Relaxed crystal structures

Rb3HSe2O8 (C2/c), relaxed in r2SCAN+rVV10:
{"group": "C2/c", "cell": {"a": 15.239, "b": 6.008, "c": 10.355, "beta": 102.51}, "sites": [["Rb", "4e", 0, 0.2411, 0.25], ["Rb", "8f", 0.1942, 0.2631, 0.6516], ["H", "4a", 0, 0, 0], ["Se", "8f", 0.1173, 0.2274, 0.9631], ["O", "8f", 0.0048, 0.1747, 0.9425], ["O", "8f", 0.1295, 0.4598, 0.8879], ["O", "8f", 0.1559, 0.2419, 0.1231], ["O", "8f", 0.1582, 0.0133, 0.8982]]}

RbNi2Se2 (I4/mmm), relaxed in r2SCAN+rVV10:
{"group": "I4/mmm", "cell": {"a": 3.824, "c": 14.181}, "sites": [["Rb", "2a", 0, 0, 0], ["Ni", "4d", 0, 0.5, 0.25], ["Se", "4e", 0, 0, 0.3508]]}

RbOs2O6 (Fd-3m), relaxed in r2SCAN+rVV10:
{"group": "Fd-3m", "origin": 2, "cell": {"a": 10.081}, "sites": [["Rb", "8b", 0.375, 0.375, 0.375], ["Os", "16c", 0, 0, 0], ["O", "48f", 0.3167, 0.125, 0.125]]}

RbPt2Se3 (R-3m), relaxed in r2SCAN+rVV10:
{"group": "R-3m", "cell": {"a": 7.387, "c": 19.979}, "sites": [["Rb", "6c", 0, 0, 0.1999], ["Pt", "3a", 0, 0, 0], ["Pt", "9e", 0.5, 0, 0], ["Se", "18h", 0.1708, 0.8292, 0.0629]]}

RbNi3O6 (P63/mcm), relaxed in r2SCAN+rVV10:
{"group": "P6_3/mcm", "cell": {"a": 4.839, "c": 13.253}, "sites": [["Rb", "2a", 0, 0, 0.25], ["Ni", "2b", 0, 0, 0], ["Ni", "4d", "1/3", "2/3", 0], ["O", "12k", 0.3433, 0, 0.0732]]}

RbNi4O8 (C2/m), relaxed in r2SCAN+rVV10:
{"group": "C2/m", "cell": {"a": 9.745, "b": 5.529, "c": 7.397, "beta": 113.97}, "sites": [["Rb", "2c", 0, 0, 0.5], ["Ni", "2a", 0, 0, 0], ["Ni", "2b", 0, 0.5, 0], ["Ni", "4e", 0.25, 0.25, 0], ["O", "4i", 0.2094, 0, 0.1414], ["O", "4i", 0.7258, 0, 0.1504], ["O", "8j", 0.9576, 0.2505, 0.1383]]}

RbNi4O8 (C2/m), relaxed in r2SCAN+rVV10:
{"group": "C2/m", "cell": {"a": 9.726, "b": 5.525, "c": 6.711, "beta": 91.68}, "sites": [["Rb", "2c", 0, 0, 0.5], ["Ni", "2a", 0, 0, 0], ["Ni", "2b", 0, 0.5, 0], ["Ni", "4e", 0.25, 0.25, 0], ["O", "4i", 0.8241, 0, 0.1512], ["O", "4i", 0.337, 0, 0.1426], ["O", "8j", 0.0878, 0.2496, 0.1401]]}

RbNi4O8 (Cmcm), relaxed in r2SCAN+rVV10:
{"group": "Cmcm", "cell": {"a": 5.529, "b": 9.746, "c": 13.514}, "sites": [["Rb", "4c", 0, 0.8447, 0.25], ["Ni", "4a", 0, 0, 0], ["Ni", "4b", 0, 0.5, 0], ["Ni", "8d", 0.25, 0.25, 0], ["O", "8f", 0, 0.1658, 0.0707], ["O", "8f", 0, 0.6795, 0.0752], ["O", "16h", 0.2504, 0.915, 0.0691]]}

RbNi4O8 (P21/m), relaxed in r2SCAN+rVV10:
{"group": "P2_1/m", "cell": {"a": 4.897, "b": 5.556, "c": 10.903, "beta": 88.6}, "sites": [["Rb", "2e", 0.2008, 0.25, 0.5013], ["Ni", "2e", 0.1626, 0.25, 0.1983], ["Ni", "2e", 0.1607, 0.75, 0.1974], ["Ni", "4f", 0.6607, -0.0009, 0.1996], ["O", "2e", 0.4912, 0.25, 0.2888], ["O", "2e", 0.5095, 0.75, 0.2929], ["O", "4f", -0.0123, 0.002, 0.2867], ["O", "2e", 0.8326, 0.25, 0.1128], ["O", "2e", 0.807, 0.75, 0.1103], ["O", "4f", 0.3377, 0.001, 0.115]]}
